Relaxed structures from a DFT study of these cases:
- a 2-atom W cluster on W(110), with half a layer of O in threefold hollows (2×1)
- a single W adatom on W(110), with half a layer of O in threefold hollows (2×1)
- a 3-atom W cluster on W(110), with half a layer of O in threefold hollows (2×1)

They can include metastable forms and reference structures, such as a clean host or a free molecule. Learned potentials proposed many of the starting structures, and made any amorphous part.

A slab (O8W65), relaxed in r2SCAN+rVV10 with the first 32 atoms held:
73
Lattice="10.9511 0 0 -3.6504 10.3248 0 0 0 26.4" pbc="T T F"
W 0.913 1.291 2
W 3.65 1.291 2
W 6.388 1.291 2
W 9.126 1.291 2
W 0 3.872 2
W 2.738 3.872 2
W 5.476 3.872 2
W 8.213 3.872 2
W -0.913 6.453 2
W 1.825 6.453 2
W 4.563 6.453 2
W 7.301 6.453 2
W -1.825 9.034 2
W 0.913 9.034 2
W 3.65 9.034 2
W 6.388 9.034 2
W 0 0 4.235
W 2.738 0 4.235
W 5.476 0 4.235
W 8.213 0 4.235
W -0.913 2.581 4.235
W 1.825 2.581 4.235
W 4.563 2.581 4.235
W 7.301 2.581 4.235
W -1.825 5.162 4.235
W 0.913 5.162 4.235
W 3.65 5.162 4.235
W 6.388 5.162 4.235
W -2.738 7.744 4.235
W 0 7.744 4.235
W 2.738 7.744 4.235
W 5.476 7.744 4.235
W 2.74 3.906 6.425
W 6.367 9.024 6.445
W 0.913 1.287 6.472
W 3.628 1.293 6.477
W 6.381 1.297 6.504
W 9.111 1.294 6.458
W -0.005 3.884 6.486
W 5.476 3.877 6.498
W 8.203 3.877 6.46
W -0.926 6.462 6.497
W 1.805 6.467 6.461
W 4.558 6.462 6.498
W 7.285 6.457 6.464
W -1.846 9.042 6.517
W 3.638 9.039 6.501
W 0.881 9.052 6.486
W 1.876 2.618 8.591
W 5.363 0.088 8.679
W 10.862 0.086 8.664
W 7.344 2.555 8.718
W 9.969 2.65 8.662
W 4.49 2.662 8.658
W 0.924 5.139 8.7
W 6.421 5.136 8.719
W 9.051 5.218 8.658
W 3.566 5.258 8.656
W 0.021 7.702 8.731
W 5.495 7.715 8.706
W 2.649 7.813 8.675
W 8.12 7.842 8.667
W 4.563 10.285 8.713
W -0.9 10.309 8.923
O 6.815 0.904 9.855
O 5.916 3.486 9.857
O -0.468 6.034 9.859
O 4.996 6.064 9.857
O -1.398 8.499 9.889
O 4.066 8.643 9.858
O 0.459 3.342 10.064
W 0.966 1.425 10.59
O 2.432 0.458 10.958

A slab (O8W65), relaxed in RPBE with the first 32 atoms held:
73
Lattice="10.9511 0 0 -3.6504 10.3248 0 0 0 26.4" pbc="T T F"
W 0.913 1.291 2
W 3.65 1.291 2
W 6.388 1.291 2
W 9.126 1.291 2
W 0 3.872 2
W 2.738 3.872 2
W 5.476 3.872 2
W 8.213 3.872 2
W -0.913 6.453 2
W 1.825 6.453 2
W 4.563 6.453 2
W 7.301 6.453 2
W -1.825 9.034 2
W 0.913 9.034 2
W 3.65 9.034 2
W 6.388 9.034 2
W 0 0 4.235
W 2.738 0 4.235
W 5.476 0 4.235
W 8.213 0 4.235
W -0.913 2.581 4.235
W 1.825 2.581 4.235
W 4.563 2.581 4.235
W 7.301 2.581 4.235
W -1.825 5.162 4.235
W 0.913 5.162 4.235
W 3.65 5.162 4.235
W 6.388 5.162 4.235
W -2.738 7.744 4.235
W 0 7.744 4.235
W 2.738 7.744 4.235
W 5.476 7.744 4.235
W 0.91 1.288 6.522
W 3.624 1.293 6.526
W 9.11 1.294 6.503
W -0.006 3.883 6.529
W 2.736 3.903 6.47
W 5.475 3.876 6.545
W 8.202 3.877 6.504
W -0.926 6.462 6.545
W 1.805 6.468 6.504
W 4.558 6.461 6.545
W 7.284 6.457 6.507
W 3.639 9.039 6.548
W 6.368 9.027 6.49
W 0.881 9.053 6.531
W 6.38 1.296 6.553
W -1.845 9.044 6.567
W 1.868 2.622 8.682
W 4.488 2.668 8.743
W 9.969 2.65 8.748
W 9.049 5.221 8.741
W 3.564 5.263 8.74
W 5.36 0.09 8.766
W 10.861 0.086 8.754
W 7.336 2.562 8.804
W 0.916 5.147 8.781
W 6.412 5.143 8.804
W 0.008 7.712 8.818
W 5.485 7.722 8.79
W 2.644 7.818 8.758
W 8.117 7.84 8.75
W 4.554 10.293 8.8
W -0.909 10.32 9.025
O 6.814 0.909 9.983
O 5.916 3.49 9.984
O -0.468 6.035 9.983
O 4.996 6.069 9.984
O -1.409 8.502 10.018
O 4.063 8.647 9.983
O 0.451 3.352 10.206
W 0.962 1.427 10.722
O 2.445 0.472 11.121

A slab (O8W65), relaxed in PBEsol with the first 32 atoms held:
73
Lattice="10.9511 0 0 -3.6504 10.3248 0 0 0 26.4" pbc="T T F"
W 0.913 1.291 2
W 3.65 1.291 2
W 6.388 1.291 2
W 9.126 1.291 2
W 0 3.872 2
W 2.738 3.872 2
W 5.476 3.872 2
W 8.213 3.872 2
W -0.913 6.453 2
W 1.825 6.453 2
W 4.563 6.453 2
W 7.301 6.453 2
W -1.825 9.034 2
W 0.913 9.034 2
W 3.65 9.034 2
W 6.388 9.034 2
W 0 0 4.235
W 2.738 0 4.235
W 5.476 0 4.235
W 8.213 0 4.235
W -0.913 2.581 4.235
W 1.825 2.581 4.235
W 4.563 2.581 4.235
W 7.301 2.581 4.235
W -1.825 5.162 4.235
W 0.913 5.162 4.235
W 3.65 5.162 4.235
W 6.388 5.162 4.235
W -2.738 7.744 4.235
W 0 7.744 4.235
W 2.738 7.744 4.235
W 5.476 7.744 4.235
W 9.111 1.295 6.448
W 2.74 3.908 6.413
W 8.203 3.877 6.448
W 6.366 9.024 6.434
W 0.911 1.288 6.458
W 3.626 1.294 6.468
W 6.38 1.298 6.491
W -0.007 3.884 6.471
W 5.475 3.878 6.483
W -0.928 6.462 6.483
W 1.804 6.468 6.451
W 4.556 6.463 6.483
W 7.284 6.457 6.452
W -1.847 9.043 6.503
W 3.636 9.041 6.486
W 0.88 9.053 6.474
W 10.864 0.084 8.64
W 1.874 2.624 8.563
W 4.494 2.672 8.637
W 9.972 2.652 8.643
W 9.052 5.222 8.636
W 3.567 5.266 8.634
W 8.12 7.842 8.644
W 5.362 0.095 8.659
W 7.338 2.559 8.692
W 0.913 5.142 8.675
W 6.412 5.139 8.692
W 0.01 7.708 8.703
W 5.485 7.718 8.679
W 2.649 7.822 8.653
W 4.553 10.289 8.687
W -0.911 10.315 8.896
O 6.82 0.908 9.833
O 5.925 3.488 9.835
O -0.466 6.041 9.835
O 5.003 6.066 9.835
O 4.072 8.646 9.835
O -1.4 8.507 9.866
O 0.47 3.343 10.036
W 0.972 1.427 10.557
O 2.429 0.449 10.935

A slab (O8W66), relaxed in r2SCAN+rVV10 with the first 32 atoms held:
74
Lattice="10.9511 0 0 -3.6504 10.3248 0 0 0 26.4" pbc="T T F"
W 0.913 1.291 2
W 3.65 1.291 2
W 6.388 1.291 2
W 9.126 1.291 2
W 0 3.872 2
W 2.738 3.872 2
W 5.476 3.872 2
W 8.213 3.872 2
W -0.913 6.453 2
W 1.825 6.453 2
W 4.563 6.453 2
W 7.301 6.453 2
W -1.825 9.034 2
W 0.913 9.034 2
W 3.65 9.034 2
W 6.388 9.034 2
W 0 0 4.235
W 2.738 0 4.235
W 5.476 0 4.235
W 8.213 0 4.235
W -0.913 2.581 4.235
W 1.825 2.581 4.235
W 4.563 2.581 4.235
W 7.301 2.581 4.235
W -1.825 5.162 4.235
W 0.913 5.162 4.235
W 3.65 5.162 4.235
W 6.388 5.162 4.235
W -2.738 7.744 4.235
W 0 7.744 4.235
W 2.738 7.744 4.235
W 5.476 7.744 4.235
W 9.146 1.296 6.445
W 1.802 6.434 6.433
W 0.925 1.305 6.466
W 3.659 1.286 6.453
W 6.395 1.298 6.477
W -0.014 3.882 6.49
W 2.735 3.862 6.479
W 5.463 3.871 6.491
W 8.207 3.877 6.471
W 4.534 6.429 6.474
W -0.934 6.464 6.502
W 7.276 6.463 6.48
W 0.898 9.04 6.467
W 3.636 9.046 6.481
W 6.364 9.042 6.485
W -1.842 9.05 6.503
W 1.893 2.568 8.61
W 7.36 2.569 8.623
W 2.652 7.771 8.625
W 8.188 0.033 8.714
W 10.894 0.09 8.706
W -0.902 2.635 8.664
W 4.569 2.599 8.672
W 6.435 5.149 8.714
W 0.961 5.157 8.698
W 3.596 5.276 8.67
W 9.058 5.258 8.676
W -0.023 7.703 8.7
W -0.941 10.311 8.677
W 5.382 0.031 8.758
W 5.429 7.739 8.764
W 8.085 7.778 8.757
O 0.523 3.485 9.828
O 5.995 3.459 9.835
O -0.459 6.05 9.871
O 5.042 5.979 9.889
O -1.355 8.697 9.867
O 0.085 0.139 10.712
W 3.348 9.201 10.723
W 6.178 9.085 10.798
O 1.826 10.215 10.775
O 4.736 8.703 11.959

A slab (O8W66), relaxed in RPBE with the first 32 atoms held:
74
Lattice="10.9511 0 0 -3.6504 10.3248 0 0 0 26.4" pbc="T T F"
W 0.913 1.291 2
W 3.65 1.291 2
W 6.388 1.291 2
W 9.126 1.291 2
W 0 3.872 2
W 2.738 3.872 2
W 5.476 3.872 2
W 8.213 3.872 2
W -0.913 6.453 2
W 1.825 6.453 2
W 4.563 6.453 2
W 7.301 6.453 2
W -1.825 9.034 2
W 0.913 9.034 2
W 3.65 9.034 2
W 6.388 9.034 2
W 0 0 4.235
W 2.738 0 4.235
W 5.476 0 4.235
W 8.213 0 4.235
W -0.913 2.581 4.235
W 1.825 2.581 4.235
W 4.563 2.581 4.235
W 7.301 2.581 4.235
W -1.825 5.162 4.235
W 0.913 5.162 4.235
W 3.65 5.162 4.235
W 6.388 5.162 4.235
W -2.738 7.744 4.235
W 0 7.744 4.235
W 2.738 7.744 4.235
W 5.476 7.744 4.235
W 0.921 1.303 6.511
W 3.659 1.288 6.496
W 6.393 1.296 6.521
W 9.143 1.294 6.492
W -0.014 3.883 6.536
W 2.733 3.864 6.521
W 5.462 3.873 6.538
W 8.206 3.879 6.516
W 1.802 6.438 6.479
W 4.535 6.434 6.525
W 7.275 6.464 6.527
W 0.899 9.041 6.511
W 3.636 9.046 6.53
W 6.364 9.042 6.536
W -0.934 6.465 6.551
W -1.843 9.049 6.553
W -0.906 2.642 8.745
W 1.888 2.568 8.69
W 7.356 2.575 8.703
W 2.645 7.776 8.715
W 5.385 0.033 8.847
W 8.181 0.039 8.808
W 10.887 0.092 8.809
W 4.567 2.606 8.753
W 0.953 5.158 8.787
W 6.423 5.155 8.807
W 3.595 5.274 8.753
W 9.056 5.261 8.761
W -0.033 7.711 8.788
W 8.078 7.785 8.85
W -0.946 10.319 8.753
W 5.416 7.748 8.861
O 5.999 3.449 9.964
O 0.529 3.476 9.953
O 5.029 5.978 10.025
O -0.459 6.052 10
O -1.354 8.712 9.994
O 0.052 0.169 10.85
W 6.168 9.083 10.943
W 3.332 9.213 10.855
O 1.803 10.238 10.907
O 4.718 8.705 12.129

A slab (O8W66), relaxed in PBEsol with the first 32 atoms held:
74
Lattice="10.9511 0 0 -3.6504 10.3248 0 0 0 26.4" pbc="T T F"
W 0.913 1.291 2
W 3.65 1.291 2
W 6.388 1.291 2
W 9.126 1.291 2
W 0 3.872 2
W 2.738 3.872 2
W 5.476 3.872 2
W 8.213 3.872 2
W -0.913 6.453 2
W 1.825 6.453 2
W 4.563 6.453 2
W 7.301 6.453 2
W -1.825 9.034 2
W 0.913 9.034 2
W 3.65 9.034 2
W 6.388 9.034 2
W 0 0 4.235
W 2.738 0 4.235
W 5.476 0 4.235
W 8.213 0 4.235
W -0.913 2.581 4.235
W 1.825 2.581 4.235
W 4.563 2.581 4.235
W 7.301 2.581 4.235
W -1.825 5.162 4.235
W 0.913 5.162 4.235
W 3.65 5.162 4.235
W 6.388 5.162 4.235
W -2.738 7.744 4.235
W 0 7.744 4.235
W 2.738 7.744 4.235
W 5.476 7.744 4.235
W 3.66 1.287 6.442
W 9.147 1.297 6.436
W 1.8 6.435 6.422
W 0.925 1.307 6.453
W 6.394 1.297 6.466
W -0.015 3.884 6.476
W 2.735 3.864 6.467
W 5.462 3.872 6.476
W 8.207 3.879 6.46
W 4.532 6.431 6.461
W -0.936 6.466 6.487
W 7.274 6.464 6.466
W 0.898 9.041 6.455
W 3.635 9.047 6.469
W 6.363 9.043 6.471
W -1.844 9.05 6.491
W -0.902 2.643 8.64
W 1.888 2.567 8.586
W 4.571 2.603 8.648
W 7.357 2.574 8.599
W 3.596 5.274 8.644
W 2.651 7.769 8.605
W 5.386 0.03 8.738
W 8.189 0.037 8.693
W 10.896 0.094 8.686
W 0.953 5.155 8.673
W 6.427 5.15 8.687
W 9.059 5.266 8.653
W -0.034 7.706 8.675
W 5.412 7.738 8.735
W 8.08 7.787 8.734
W -0.944 10.312 8.651
O 0.53 3.484 9.803
O 5.997 3.462 9.81
O -0.45 6.051 9.848
O -1.362 8.696 9.843
O 5.043 5.984 9.862
O 0.07 0.152 10.687
W 3.358 9.201 10.692
O 1.835 10.216 10.745
W 6.171 9.09 10.764
O 4.74 8.701 11.935

A slab (O8W67), relaxed in r2SCAN+rVV10 with the first 32 atoms held:
75
Lattice="10.9511 0 0 -3.6504 10.3248 0 0 0 26.4" pbc="T T F"
W 0.913 1.291 2
W 3.65 1.291 2
W 6.388 1.291 2
W 9.126 1.291 2
W 0 3.872 2
W 2.738 3.872 2
W 5.476 3.872 2
W 8.213 3.872 2
W -0.913 6.453 2
W 1.825 6.453 2
W 4.563 6.453 2
W 7.301 6.453 2
W -1.825 9.034 2
W 0.913 9.034 2
W 3.65 9.034 2
W 6.388 9.034 2
W 0 0 4.235
W 2.738 0 4.235
W 5.476 0 4.235
W 8.213 0 4.235
W -0.913 2.581 4.235
W 1.825 2.581 4.235
W 4.563 2.581 4.235
W 7.301 2.581 4.235
W -1.825 5.162 4.235
W 0.913 5.162 4.235
W 3.65 5.162 4.235
W 6.388 5.162 4.235
W -2.738 7.744 4.235
W 0 7.744 4.235
W 2.738 7.744 4.235
W 5.476 7.744 4.235
W 3.673 1.296 6.432
W 9.14 1.302 6.433
W 0.927 1.311 6.452
W 6.399 1.295 6.473
W -0.013 3.877 6.495
W 2.736 3.87 6.472
W 5.47 3.875 6.494
W 8.209 3.871 6.47
W 1.792 6.448 6.459
W 4.537 6.441 6.479
W -0.937 6.454 6.506
W 7.266 6.452 6.469
W -1.822 9.023 6.482
W 0.894 9.033 6.482
W 3.635 9.041 6.484
W 6.37 9.035 6.475
W 2.715 0.059 8.621
W 1.882 2.572 8.616
W 7.369 2.571 8.619
W 2.663 7.77 8.65
W 8.221 0.043 8.691
W 10.917 0.048 8.655
W -0.899 2.604 8.668
W 4.572 2.603 8.668
W 0.969 5.146 8.715
W 6.445 5.133 8.716
W 3.608 5.264 8.666
W 9.07 5.263 8.667
W 8.119 7.802 8.735
W 5.406 0.04 8.761
W 5.436 7.714 8.803
W -0.001 7.713 8.902
O 5.993 3.447 9.834
O 0.53 3.465 9.829
O -0.471 5.878 9.898
O 5.037 5.953 9.893
W -1.711 9.062 10.732
W 3.414 9.28 10.722
W 6.329 9.185 10.762
O 1.904 10.313 10.766
O -0.172 8.132 10.897
O 4.812 8.966 11.932
O -3.112 9.452 11.92

A slab (O8W67), relaxed in RPBE with the first 32 atoms held:
75
Lattice="10.9511 0 0 -3.6504 10.3248 0 0 0 26.4" pbc="T T F"
W 0.913 1.291 2
W 3.65 1.291 2
W 6.388 1.291 2
W 9.126 1.291 2
W 0 3.872 2
W 2.738 3.872 2
W 5.476 3.872 2
W 8.213 3.872 2
W -0.913 6.453 2
W 1.825 6.453 2
W 4.563 6.453 2
W 7.301 6.453 2
W -1.825 9.034 2
W 0.913 9.034 2
W 3.65 9.034 2
W 6.388 9.034 2
W 0 0 4.235
W 2.738 0 4.235
W 5.476 0 4.235
W 8.213 0 4.235
W -0.913 2.581 4.235
W 1.825 2.581 4.235
W 4.563 2.581 4.235
W 7.301 2.581 4.235
W -1.825 5.162 4.235
W 0.913 5.162 4.235
W 3.65 5.162 4.235
W 6.388 5.162 4.235
W -2.738 7.744 4.235
W 0 7.744 4.235
W 2.738 7.744 4.235
W 5.476 7.744 4.235
W 0.925 1.308 6.493
W 3.671 1.295 6.476
W 6.397 1.293 6.518
W 9.138 1.3 6.478
W -0.013 3.878 6.542
W 2.734 3.873 6.514
W 5.469 3.877 6.54
W 8.208 3.874 6.512
W 4.538 6.446 6.531
W 1.791 6.45 6.506
W 7.267 6.456 6.519
W -1.823 9.023 6.533
W 0.892 9.033 6.531
W 3.634 9.043 6.537
W 6.368 9.036 6.526
W -0.937 6.457 6.559
W 10.92 0.05 8.741
W 2.719 0.064 8.706
W -0.901 2.609 8.749
W 1.882 2.575 8.693
W 4.573 2.612 8.748
W 7.367 2.575 8.695
W 9.068 5.26 8.749
W 2.652 7.775 8.741
W 8.221 0.049 8.792
W 0.957 5.149 8.805
W 6.434 5.14 8.807
W 3.605 5.263 8.75
W 8.114 7.807 8.841
W 5.416 0.041 8.855
W 5.426 7.723 8.898
W -0.017 7.724 9.011
O 6.001 3.44 9.96
O 0.537 3.453 9.956
O -0.483 5.875 10.029
O 5.025 5.956 10.026
O 5.557 0.018 10.899
W -1.708 9.096 10.866
W 6.327 9.199 10.892
W 3.407 9.274 10.854
O -0.167 8.145 11.051
O 4.807 8.935 12.088
O -3.108 9.527 12.071

A slab (O8W67), relaxed in PBEsol with the first 32 atoms held:
75
Lattice="10.9511 0 0 -3.6504 10.3248 0 0 0 26.4" pbc="T T F"
W 0.913 1.291 2
W 3.65 1.291 2
W 6.388 1.291 2
W 9.126 1.291 2
W 0 3.872 2
W 2.738 3.872 2
W 5.476 3.872 2
W 8.213 3.872 2
W -0.913 6.453 2
W 1.825 6.453 2
W 4.563 6.453 2
W 7.301 6.453 2
W -1.825 9.034 2
W 0.913 9.034 2
W 3.65 9.034 2
W 6.388 9.034 2
W 0 0 4.235
W 2.738 0 4.235
W 5.476 0 4.235
W 8.213 0 4.235
W -0.913 2.581 4.235
W 1.825 2.581 4.235
W 4.563 2.581 4.235
W 7.301 2.581 4.235
W -1.825 5.162 4.235
W 0.913 5.162 4.235
W 3.65 5.162 4.235
W 6.388 5.162 4.235
W -2.738 7.744 4.235
W 0 7.744 4.235
W 2.738 7.744 4.235
W 5.476 7.744 4.235
W 0.927 1.31 6.442
W 3.673 1.297 6.422
W 9.14 1.304 6.423
W 1.79 6.449 6.447
W 6.397 1.293 6.465
W -0.013 3.879 6.481
W 2.736 3.873 6.462
W 5.469 3.877 6.479
W 8.209 3.874 6.459
W 4.537 6.444 6.467
W -0.938 6.457 6.494
W 7.264 6.454 6.458
W -1.822 9.023 6.47
W 0.893 9.033 6.474
W 3.635 9.044 6.474
W 6.369 9.037 6.461
W 2.717 0.063 8.597
W 10.922 0.051 8.629
W -0.899 2.61 8.645
W 1.881 2.575 8.591
W 4.575 2.607 8.644
W 7.366 2.572 8.596
W 3.606 5.266 8.641
W 9.068 5.265 8.642
W 2.658 7.77 8.628
W 5.41 0.039 8.747
W 8.228 0.048 8.67
W 0.957 5.146 8.688
W 6.435 5.13 8.689
W 8.111 7.8 8.713
W 5.425 7.714 8.772
W -0.014 7.718 8.88
O 0.531 3.468 9.805
O 5.996 3.453 9.81
O -0.471 5.886 9.875
O 5.039 5.963 9.864
W -1.728 9.07 10.698
W 6.326 9.179 10.727
W 3.43 9.264 10.687
O 1.923 10.305 10.742
O -0.186 8.137 10.869
O 4.819 8.911 11.899
O -3.123 9.49 11.884
